Relaxed surfaces of Ti5SnTe2 (I4/mcm)

Miller indices refer to the conventional cell with roughly a = 10.5 Å, c = 5.4 Å. A slab's termination, or an adsorbate's site, needn't be the most stable one. Unless it was free, the lattice is the bulk crystal's, which may come from another functional.

A (101) slab (6 Sn, 12 Te and 30 Ti atoms), relaxed in r2SCAN+rVV10 with the first 16 atoms held:
48
Lattice="7.8565 0 0 0.9227 7.8021 0 0 0 28.3259" pbc="T T F"
Ti 7.722 3.076 12.136
Te 5.312 7.013 12.556
Ti 3.039 1.634 12.865
Sn 0.461 0.41 12.967
Ti 4.851 4.311 12.967
Ti 7.722 5.796 13.068
Te 2.113 4.17 13.377
Ti 5.74 1.315 13.797
Ti 3.039 6.487 14.528
Te 6.666 3.632 14.948
Ti 1.057 2.006 15.258
Ti 3.928 3.491 15.359
Sn 8.318 7.392 15.359
Ti 5.74 6.168 15.461
Te 3.467 0.789 15.77
Ti 1.057 4.726 16.19
Sn 2.282 1.976 7.72
Te 6.16 0.8 7.819
Ti 1.624 4.649 7.869
Ti 6.943 5.835 8.267
Ti 4.759 3.227 8.359
Te 4.038 5.868 8.395
Ti 1.624 7.372 8.558
Ti 7.567 3.014 9.055
Ti 3.913 0.398 9.641
Ti 2.924 3.659 10.293
Te 0.624 5.238 10.394
Sn 1.431 1.352 10.488
Ti 5.748 5.107 10.54
Ti 6.675 0.035 10.641
Te 5.273 2.414 11.055
Ti 2.945 6.484 11.222
Ti 5.835 1.318 17.104
Te 3.506 5.389 17.271
Ti 2.104 7.767 17.685
Ti 3.031 2.695 17.786
Sn 7.348 6.45 17.838
Te 8.155 2.564 17.932
Ti 5.855 4.143 18.033
Ti 4.866 7.404 18.685
Ti 1.212 4.788 19.271
Ti 7.155 0.43 19.768
Te 4.741 1.934 19.93
Ti 4.02 4.575 19.967
Ti 1.836 1.967 20.059
Ti 7.155 3.153 20.457
Te 2.619 7.002 20.507
Sn 6.498 5.826 20.606

A (112) slab (10 Sn, 20 Te and 50 Ti atoms), relaxed in r2SCAN+rVV10:
80
Lattice="7.8565 0 0 0 14.7615 0 0 0 27.3471" pbc="T T F"
Ti 4.799 3.69 7.639
Te 2.048 3.69 7.842
Sn 0.346 0.103 8.158
Sn 0.346 7.278 8.158
Ti 1.807 9.648 8.198
Ti 1.807 12.495 8.198
Ti 2.975 1.129 8.509
Ti 2.975 6.252 8.509
Te 4.39 8.661 8.502
Te 4.39 13.481 8.502
Ti 5.606 1.189 9.301
Ti 5.606 6.191 9.301
Ti 6.869 9.602 9.506
Ti 6.869 12.54 9.506
Te 6.625 3.69 9.652
Ti 3.909 11.071 9.789
Ti 3.865 3.69 9.976
Ti 1.066 2.214 10.241
Ti 1.066 5.167 10.241
Ti 2.107 8.469 10.536
Te 1.181 11.071 10.5
Ti 2.107 13.673 10.536
Sn 7.46 7.385 11.033
Sn 7.46 14.758 11.033
Te 3.435 1.261 11.285
Te 3.435 6.12 11.285
Ti 4.896 8.484 11.539
Ti 4.896 13.658 11.539
Te 5.757 11.071 11.903
Ti 5.894 2.219 12.095
Ti 5.894 5.162 12.095
Ti 3.089 11.071 12.443
Ti 2.981 3.69 12.457
Ti 0.131 9.655 12.834
Ti 0.131 12.487 12.834
Te 0.263 3.69 12.867
Ti 1.166 1.104 13.18
Ti 1.166 6.277 13.18
Sn 6.472 7.435 13.674
Te 2.544 8.666 13.674
Te 2.544 13.476 13.674
Sn 6.472 14.707 13.674
Ti 3.923 1.104 14.167
Ti 3.923 6.277 14.167
Te 4.825 3.69 14.481
Ti 4.958 9.655 14.514
Ti 4.958 12.487 14.514
Ti 2.108 3.69 14.89
Ti 2 11.071 14.904
Ti 7.051 2.219 15.252
Ti 7.051 5.162 15.252
Te 7.188 11.071 15.444
Ti 0.192 8.484 15.808
Ti 0.192 13.658 15.808
Te 1.654 1.261 16.063
Te 1.654 6.12 16.063
Sn 5.485 7.385 16.314
Sn 5.485 14.758 16.314
Ti 2.981 8.469 16.811
Te 3.907 11.071 16.847
Ti 2.981 13.673 16.811
Ti 4.022 2.214 17.107
Ti 4.022 5.167 17.107
Ti 1.223 3.69 17.371
Ti 1.179 11.071 17.558
Te 6.32 3.69 17.696
Ti 6.076 9.602 17.841
Ti 6.076 12.54 17.841
Ti 7.339 1.189 18.046
Ti 7.339 6.191 18.046
Ti 2.113 1.129 18.838
Ti 2.113 6.252 18.838
Te 0.699 8.661 18.845
Te 0.699 13.481 18.845
Ti 3.281 9.648 19.15
Ti 3.281 12.495 19.15
Sn 4.742 0.103 19.19
Sn 4.742 7.278 19.19
Te 3.041 3.69 19.505
Ti 0.289 3.69 19.708

A (321) slab (10 Sn, 20 Te and 50 Ti atoms), relaxed in r2SCAN+rVV10:
80
Lattice="7.8565 0 0 3.2429 14.6432 0 0 0 26.5352" pbc="T T F"
Te 8.993 11.89 6.785
Sn 6.665 6.794 7.199
Te 3.392 4.47 7.337
Te 2.051 0.092 7.667
Ti 7.972 9.453 7.882
Ti 6.327 11.949 7.914
Ti 1.106 3.067 8.125
Sn 5.262 9.199 8.06
Te 6.58 1.663 8.384
Ti 9.007 5.912 8.352
Ti 2.691 10.377 8.548
Ti 5.926 4.575 8.707
Ti 3.015 13.318 8.675
Ti 3.91 6.858 8.783
Ti 3.925 1.699 8.927
Ti 8.434 12.384 9.471
Te 9.484 8.277 9.815
Ti 2.968 3.994 10.079
Ti 6.906 7.385 10.102
Sn 4.755 11.298 10.067
Ti 1.022 1.406 10.171
Ti 6.201 13.749 10.168
Te 8.103 4.46 10.419
Ti 7.315 10.252 10.557
Ti 5.835 0.072 10.678
Ti 5.859 2.886 11.024
Ti 4.071 8.75 11.004
Te 4.818 5.836 11.105
Ti 9.999 11.162 11.291
Sn 3.691 13.496 11.359
Ti 2.116 6.192 11.493
Te 3.395 1.771 11.587
Te 7.735 12.771 12.274
Ti 9.014 8.43 12.59
Sn 7.544 1.118 12.686
Ti 1.122 3.58 12.846
Ti 7.025 5.87 12.807
Te 6.272 8.838 12.771
Ti 5.231 11.696 12.913
Ti 3.798 4.418 13.218
Ti 5.456 14.594 13.317
Ti 4.023 7.316 13.622
Ti 4.889 0.789 13.689
Ti 10.085 13.142 13.728
Sn 6.323 3.251 13.85
Te 2.982 10.174 13.764
Ti 8.097 10.582 13.945
Te 1.519 6.242 14.261
Te 2.616 2.598 14.948
Ti 7.138 12.82 15.042
Sn 5.563 5.517 15.176
Ti 7.111 7.851 15.244
Te 4.436 13.177 15.43
Ti 8.008 1.483 15.512
Ti 5.183 10.262 15.531
Ti 8.032 4.297 15.857
Ti 9.795 8.76 15.978
Te 9.008 14.553 16.116
Ti 4.989 2.963 16.364
Ti 3.053 5.264 16.367
Ti 10.205 11.628 16.433
Ti 3.043 0.375 16.456
Sn 4.499 7.715 16.468
Te 7.626 10.736 16.721
Ti 8.676 6.628 17.064
Ti 2.086 2.67 17.608
Ti 5.344 12.154 17.753
Ti 3.328 14.437 17.828
Ti 6.239 5.694 17.86
Ti 6.563 8.636 17.987
Te 7.288 2.706 18.151
Ti 8.103 13.1 18.183
Ti 4.905 1.303 18.41
Sn 3.992 9.813 18.475
Ti 2.927 7.063 18.621
Ti 9.139 9.56 18.653
Te 3.96 4.278 18.868
Te 5.862 14.542 19.198
Sn 10.445 12.218 19.336
Te 8.118 7.123 19.75

A (111) slab (10 Sn, 20 Te and 50 Ti atoms), relaxed in r2SCAN+rVV10:
80
Lattice="11.7451 0 0 -2.4689 11.4827 0 0 0 25.5754" pbc="T T F"
Te 5.465 6.841 7.413
Sn 7.694 3.255 7.984
Sn 0.632 9.004 8.005
Te 4.375 10.771 8.073
Ti 10.375 4.101 8.34
Ti 0.353 6.19 8.334
Ti 1.507 0 8.482
Ti 1.646 3.454 8.462
Ti 4.859 4.273 8.452
Ti 6.825 8.991 8.545
Te 3.788 1.661 8.689
Ti 3.313 8.317 8.822
Ti 7.791 6.098 8.874
Ti 8.9 0.884 8.953
Ti 9.619 8.354 8.961
Te -0.339 1.847 9.52
Te 2.683 5.706 9.654
Ti 2.142 10.65 10.037
Ti 6.409 1.44 10.054
Ti 5.197 6.748 10.296
Ti 8.452 10.692 10.339
Te 10.146 6.018 10.401
Sn 6.58 4.197 10.54
Sn -0.503 9.907 10.58
Ti 5.317 9.976 10.58
Ti 0.55 4.245 10.652
Ti 9.219 3.423 10.762
Ti 0.73 7.466 10.82
Ti 1.919 1.276 10.987
Ti 3.793 3.583 10.982
Te 7.383 8.262 11.071
Te 3.118 8.627 11.688
Te 8.555 0.911 11.768
Te 4.332 1.256 12.422
Ti 7.991 5.906 12.371
Ti 9.829 8.157 12.359
Ti 11.059 1.97 12.534
Ti 2.503 6.014 12.572
Ti 3.968 10.988 12.719
Sn 5.246 5.265 12.771
Sn -1.842 10.962 12.805
Ti -0.564 5.239 12.856
Ti 6.559 2.774 13.042
Ti 0.9 10.213 13.003
Te 1.541 3.489 13.154
Ti 5.32 8.069 13.217
Ti 7.158 10.321 13.205
Te 9.063 3.833 13.807
Te 0.286 7.6 13.888
Te 7.765 7.964 14.504
Ti 2.08 1.161 14.593
Ti 3.953 3.468 14.589
Ti 8.399 1.321 14.813
Ti 2.673 8.761 14.755
Ti 5.323 0.499 14.923
Sn 11.038 0.548 15.035
Sn 3.906 6.32 14.995
Ti 9.831 6.251 14.995
Ti 6.697 5.535 15.237
Te 5.003 10.209 15.174
Ti -1.793 9.479 15.28
Ti -0.536 3.304 15.522
Ti 1.262 5.577 15.539
Te 0.72 10.521 15.921
Te 6.211 2.897 16.055
Ti 8.717 3.86 16.622
Ti 5.53 7.873 16.615
Ti 7.358 10.129 16.701
Ti 0.09 7.91 16.754
Te 2.084 3.084 16.887
Ti 8.323 7.235 17.03
Ti 1.013 0.471 17.123
Ti 4.227 1.29 17.114
Ti 4.366 4.744 17.094
Ti 7.243 0.643 17.236
Ti 3.05 10.037 17.241
Te -0.972 5.455 17.503
Sn 9.924 1.489 17.591
Sn 2.771 7.223 17.571
Te 9.683 9.386 18.162
